Relaxed point defects in YInO3 (Pnma)

Each is one defect in a periodic cell, named by the atoms that it adds and removes. Nearby atoms may have rearranged, and its site needn't be the most stable one. Unless it was free, the lattice is the bulk crystal's, which may come from another functional.

In in place of one O atom (In17O47Y16, charge -1), loosely relaxed in r2SCAN:
80
Lattice="0 0 10.9673 -5.8076 -8.1193 5.4836 5.8076 -8.1193 5.4836" pbc="T T T"
Y -0.329 -2.06 2.72
In -2.872 -4.037 2.816
O 1.186 -3.458 3.794
O -1.562 -3.198 4.299
O -0.364 -6.038 4.733
Y -2.525 -6.378 5.428
Y 3.289 -5.869 5.549
In -0.028 -4.02 5.497
In 0.077 -8.142 5.551
O 0.409 -1.981 6.336
O 1.87 -7.339 6.448
O -4.049 -7.586 6.543
O 1.895 -4.441 6.519
O -1.179 -7.339 7.084
O -2.502 -10.173 7.415
O 4.843 -8.042 7.387
O -0.857 -4.381 7.414
O 3.251 -10.152 7.489
Y 0.484 -6.054 8.006
In -2.848 -4.318 8.114
In -2.795 -8.214 8.218
In 2.877 -8.132 8.203
Y -0.419 -2.187 8.409
Y -0.359 -10.286 8.488
O 0.901 -8.455 8.873
O 2.478 -6.102 8.989
O -3.23 -6.323 9.061
O 1.156 -11.616 9.317
O -4.77 -8.726 9.301
O 1.212 -3.44 9.252
O -1.775 -8.915 9.909
O -1.858 -3.635 9.998
O -1.796 -11.794 10.121
O -0.431 -6.013 10.08
O -0.341 -14.248 10.22
O 3.691 -8.469 10.2
In 0.019 -7.945 10.688
Y -3.294 -10.283 10.856
Y 2.612 -10.28 10.93
In 0.073 -4.095 10.916
Y 3.201 -6.168 11.05
In 5.682 -8.188 11.095
Y -2.57 -5.929 11.118
In 0.164 -12.261 11.174
O 0.427 -9.925 11.36
O 2.401 -12.619 11.471
O 0.466 -2.097 11.641
O -4.167 -7.337 11.992
O 1.696 -4.802 12.128
O 1.474 -7.543 12.266
O -1.261 -7.367 12.542
O 4.586 -7.318 12.74
O -1.071 -4.518 12.697
O -1.12 -13.372 12.82
O -2.465 -10.062 12.917
O 3.321 -10.097 12.962
Y -0.335 -9.235 13.329
In -3.089 -8.115 13.598
Y 0.377 -5.94 13.58
Y 0.386 -14.774 13.845
In -2.689 -12.161 13.798
In 2.933 -8.114 13.792
In 0.409 -11.809 13.966
O -3.286 -6.09 14.366
O 2.494 -6.09 14.494
O -4.724 -8.759 14.73
O 1.211 -8.908 14.868
O -1.791 -8.588 15.347
O 4.051 -8.89 15.443
O -0.458 -14.283 15.803
O -2.22 -11.995 15.899
Y -3.284 -10.117 16.258
Y 2.535 -10.294 16.408
In 5.76 -8.139 16.427
In -0.138 -12 16.503
O 0.426 -10.036 17.393
O 1.827 -12.592 17.477
O -0.932 -12.491 18.412
Y 0.377 -14.099 19.065
In -2.877 -12.181 19.174

In in place of one O atom (In17O47Y16, charge +2, atomic moments summing to 0.8 μB), loosely relaxed in r2SCAN:
80
Lattice="0 0 10.9673 -5.8076 -8.1193 5.4836 5.8076 -8.1193 5.4836" pbc="T T T"
In 2.856 -4.009 2.777
Y -0.341 -1.869 2.824
O 1.133 -3.294 3.782
O -1.906 -3.72 4.546
O -0.341 -6.074 4.656
In 0.02 -4.023 5.427
In 0.098 -7.982 5.525
Y -2.485 -5.993 5.544
Y 3.267 -5.969 5.575
O 0.385 -1.999 6.207
O -3.923 -7.67 6.351
O 2.041 -7.596 6.374
O 1.752 -4.654 6.524
O 0.57 -9.79 6.66
O -1.115 -7.227 7.122
O 4.77 -7.798 7.179
O -1.11 -4.43 7.226
O -2.335 -10.134 7.312
O 3.329 -10.244 7.558
In -2.754 -8.098 8.151
Y 0.349 -5.827 8.154
In 2.92 -8.066 8.262
Y -0.42 -2.147 8.259
Y -0.313 -10.21 8.668
O 2.478 -6.117 9.004
O -4.627 -8.577 9.115
O -3.305 -6.095 9.06
O 0.918 -3.654 9.147
O 1.081 -11.826 9.206
O 1.278 -8.854 9.336
O 4.131 -8.812 9.887
O -1.679 -8.721 9.905
O -1.826 -11.595 10.031
O -1.948 -3.469 10.045
O -0.417 -14.214 10.19
O -0.374 -6.135 10.203
Y 2.63 -10.196 10.763
Y -3.283 -10.047 10.891
In -5.764 -8.08 10.947
In 0.161 -8.073 10.922
In 0.008 -12.239 11.046
In -0.091 -4.076 10.994
Y -2.417 -6.298 11.111
Y 3.32 -5.905 11.087
O 0.462 -10.199 11.607
O 0.268 -2.051 11.691
O -3.797 -7.855 11.839
O 1.746 -12.939 12.043
O 1.852 -7.44 12.003
O 1.654 -4.684 12.121
O 4.74 -7.323 12.598
O -1.177 -4.901 12.632
O -1.112 -12.945 12.72
O -0.939 -7.796 12.788
O 3.264 -10.1 12.861
O -2.425 -10.228 12.97
Y 0.441 -14.516 13.404
Y 0.442 -6.128 13.534
Y -0.282 -9.9 13.641
In -2.879 -12.198 13.705
In 2.865 -12.109 13.677
In -2.89 -8.191 13.746
In 2.989 -8.071 13.656
In -2.858 -4.145 13.652
O -3.303 -6.229 14.455
O 2.525 -6.07 14.488
O -4.659 -8.884 14.686
O 1.238 -8.826 14.811
O 4.141 -8.8 15.246
O -0.371 -14.266 15.503
O -1.608 -9.012 15.473
In 0.932 -12.595 15.631
O -2.393 -11.839 15.695
Y -3.556 -10.046 16.303
Y 2.676 -9.891 16.479
In -0.837 -11.014 16.769
O 1.798 -13.074 17.486
O -1.144 -12.613 18.184
Y 0.336 -13.999 19.062
In -0.012 -16.202 21.779

In in place of one O atom (In17O47Y16, charge +4, atomic moments summing to 0.7 μB), loosely relaxed in r2SCAN:
80
Lattice="0 0 10.9673 -5.8076 -8.1193 5.4836 5.8076 -8.1193 5.4836" pbc="T T T"
Y -0.34 -2.163 2.955
O 1.057 -3.707 3.702
O -1.802 -3.715 4.448
O -0.38 -6.28 4.728
Y 3.202 -6.321 5.508
Y -2.58 -5.98 5.482
In 0.068 -4.167 5.513
In 5.795 -8.128 5.599
O 0.349 -2.128 6.167
O 1.792 -7.768 6.506
O -4.014 -7.388 6.56
O 1.827 -4.867 6.553
O -1.059 -5.019 7.067
O 4.635 -7.337 7.194
O -0.983 -7.876 7.385
O -2.52 -10.17 7.543
O 3.332 -10.15 7.618
Y 0.524 -6.388 8.014
In -2.928 -8.156 8.244
Y -0.341 -1.892 8.243
In -2.849 -12.192 8.258
Y -0.363 -10.07 8.299
In 3.013 -8.079 8.294
In 2.852 -4.115 8.258
In -2.111 -4.803 8.757
O 2.505 -6.103 9.074
O -3.455 -6.243 9.192
O 1.124 -11.516 9.251
O -4.652 -8.861 9.298
O 1.142 -8.655 9.317
O 1.15 -3.278 9.273
O -1.66 -3.095 9.773
O -1.753 -11.421 9.92
O 4.122 -8.839 9.888
O -0.61 -5.893 9.972
O -1.889 -8.511 10.185
O -0.444 -14.12 10.359
Y 2.601 -10.245 10.592
Y -3.331 -10.125 10.797
In 0.013 -3.992 10.938
In -0.065 -12.121 10.96
In 0.022 -8.139 11.039
Y 3.277 -6.017 11.163
Y -2.538 -6.334 11.307
O 0.361 -1.979 11.816
O 0.532 -10.138 11.898
O 1.913 -4.414 11.872
O 1.818 -12.679 12.067
O -4.228 -7.428 12.108
O 1.608 -7.264 12.083
O 4.573 -7.508 12.586
O -1.135 -4.711 12.579
O 3.352 -10.011 12.727
O -1.152 -7.638 12.832
O -0.898 -12.329 12.945
O -2.824 -10.089 12.934
Y 0.376 -14.129 13.508
In 1.753 -11.064 13.464
Y 0.333 -5.978 13.629
In 2.829 -8.1 13.656
Y -0.873 -9.994 13.786
In -3.104 -8.083 13.794
O 2.501 -6.099 14.414
O -3.4 -6.022 14.372
O 1.15 -9.189 14.677
O -4.975 -8.425 14.675
O -1.713 -11.499 15.408
O -1.961 -8.718 15.472
O 3.875 -8.463 15.518
O -0.428 -14.155 15.599
In -0.019 -16.186 16.385
In -0.087 -8.265 16.427
In 0.028 -12.226 16.465
Y -3.291 -10.291 16.464
Y 2.616 -10.05 16.534
O 2.06 -12.494 17.057
O 0.407 -10.236 17.182
O -1.065 -12.813 18.179
In 2.831 -12.2 19.068
Y 0.175 -14.353 19.231

In in place of one Y atom (In17O48Y15, charge -2), loosely relaxed in r2SCAN:
80
Lattice="0 0 10.9673 -5.8076 -8.1193 5.4836 5.8076 -8.1193 5.4836" pbc="T T T"
Y -0.395 -2.067 2.872
O 1.068 -3.572 3.719
O -1.711 -3.375 4.355
O -0.45 -6.091 4.715
In -5.766 -8.065 5.517
In -0.011 -8.13 5.498
In -0.017 -4.047 5.496
In 0.006 -0.012 5.472
Y -2.52 -6.092 5.607
Y 3.284 -6.083 5.645
O -3.718 -7.855 6.196
O 0.402 -2.038 6.292
O 1.751 -7.488 6.528
O 1.763 -4.657 6.508
O 4.566 -7.567 7.129
O -1.086 -7.561 7.244
O -1.098 -4.654 7.224
O 3.285 -10.17 7.427
O -2.518 -10.161 7.469
Y 0.349 -6.095 8.118
In 2.875 -12.171 8.228
In -2.994 -8.055 8.223
In 2.866 -8.148 8.239
In 2.864 -4.026 8.239
Y -0.422 -10.118 8.375
Y -0.422 -2.04 8.378
O 2.483 -6.084 9.015
O -3.062 -6.093 9.072
O 1.052 -11.593 9.194
O -4.635 -8.895 9.33
O 1.114 -8.751 9.284
O 1.112 -3.417 9.274
O -1.774 -11.575 9.932
O -1.791 -8.738 9.933
O -1.784 -3.449 9.921
O 4.007 -8.722 9.951
O -0.397 -14.209 10.156
O -0.335 -6.09 10.222
Y -3.263 -10.179 10.833
Y 2.524 -10.224 10.88
In 0.044 -12.231 10.997
In -0.003 -8.132 10.987
In 0.006 -4.049 10.977
Y -2.48 -6.086 11.141
Y 3.264 -6.101 11.098
O 2.096 -12.438 11.664
O 0.382 -10.15 11.767
O 0.385 -2.028 11.758
O -4.032 -7.484 12
O 1.775 -7.497 12.02
O 1.783 -4.685 12.009
O -1.247 -12.73 12.606
O -1.134 -7.48 12.675
O 4.681 -7.52 12.677
O -1.122 -4.666 12.681
O -2.519 -10.117 12.914
O 3.289 -10.143 12.958
In 0.169 -14.204 13.631
Y 0.396 -6.08 13.609
In 2.813 -12.251 13.698
In -2.929 -8.119 13.708
In 2.907 -8.113 13.719
Y -0.396 -10.12 13.853
O -3.304 -6.084 14.499
O 2.516 -6.089 14.516
O -4.754 -8.689 14.68
O 1.068 -8.619 14.694
O 1.173 -11.416 14.812
O -1.713 -8.787 15.327
O -1.79 -11.556 15.423
O 4.027 -8.728 15.425
O -0.433 -14.211 15.756
Y 2.546 -10.147 16.312
In 0.002 -12.172 16.441
Y -3.281 -10.067 16.361
O 0.404 -10.142 17.257
O 1.788 -12.796 17.474
O -1.13 -12.803 18.148
Y 0.373 -14.215 19.031
In -2.894 -12.187 19.193

In in place of one Y atom (In17O48Y15, charge -1, atomic moments summing to 0.8 μB), loosely relaxed in r2SCAN:
80
Lattice="0 0 10.9673 -5.8076 -8.1193 5.4836 5.8076 -8.1193 5.4836" pbc="T T T"
Y -0.388 -2.051 2.864
O 1.089 -3.522 3.742
O -1.719 -3.397 4.366
O -0.419 -6.092 4.712
In -5.775 -8.079 5.512
In 0.005 -8.127 5.495
In -0.004 -4.052 5.493
In -0.007 -0.029 5.492
Y -2.512 -6.094 5.588
Y 3.286 -6.08 5.622
O -3.768 -7.795 6.241
O 0.407 -2.043 6.296
O 1.787 -7.486 6.531
O 1.801 -4.652 6.51
O -1.079 -7.556 7.241
O 4.683 -7.549 7.219
O -1.097 -4.668 7.216
O 3.296 -10.151 7.424
O -2.504 -10.168 7.455
Y 0.377 -6.095 8.093
In -2.899 -12.183 8.23
In -2.968 -8.099 8.202
In 2.892 -8.136 8.245
Y -0.401 -10.119 8.373
Y -0.403 -2.031 8.376
O -3.345 -6.093 8.967
O 2.497 -6.082 9.027
O 1.056 -11.605 9.187
O -4.659 -8.84 9.308
O 1.125 -8.75 9.284
O 1.119 -3.416 9.271
O -1.806 -8.715 9.928
O -1.799 -3.474 9.914
O -1.784 -11.585 9.956
O 3.999 -8.726 9.969
O -0.4 -14.209 10.177
O -0.404 -6.09 10.163
Y -3.273 -10.165 10.833
Y 2.522 -10.229 10.865
In 0.036 -12.217 10.989
In -0.007 -8.123 10.974
In 0.002 -4.057 10.963
Y -2.524 -6.085 11.082
Y 3.262 -6.103 11.12
O 2.044 -12.5 11.71
O 0.391 -2.032 11.746
O 0.386 -10.146 11.754
O -4.029 -7.489 11.982
O 1.757 -7.487 12.034
O 1.767 -4.695 12.017
O -1.127 -12.742 12.698
O -1.142 -7.468 12.65
O 4.68 -7.52 12.691
O -1.13 -4.671 12.658
O -2.508 -10.133 12.912
O 3.302 -10.138 12.943
Y 0.38 -6.076 13.586
In 0.183 -14.202 13.731
In -2.918 -12.154 13.732
In 2.842 -12.207 13.676
In -2.916 -8.116 13.691
In 2.902 -8.119 13.726
Y -0.388 -10.139 13.843
O -3.3 -6.082 14.484
O 2.506 -6.091 14.519
O -4.746 -8.675 14.676
O 1.097 -8.682 14.724
O 1.145 -11.48 14.786
O -1.721 -8.761 15.337
O -1.795 -11.546 15.439
O 4.02 -8.724 15.45
O -0.423 -14.211 15.76
Y 2.533 -10.166 16.311
Y -3.281 -10.059 16.346
In -0.012 -12.155 16.463
O 0.409 -10.139 17.262
O 1.795 -12.781 17.452
O -1.136 -12.812 18.157
Y 0.376 -14.215 19.05
In 2.886 -12.172 19.179
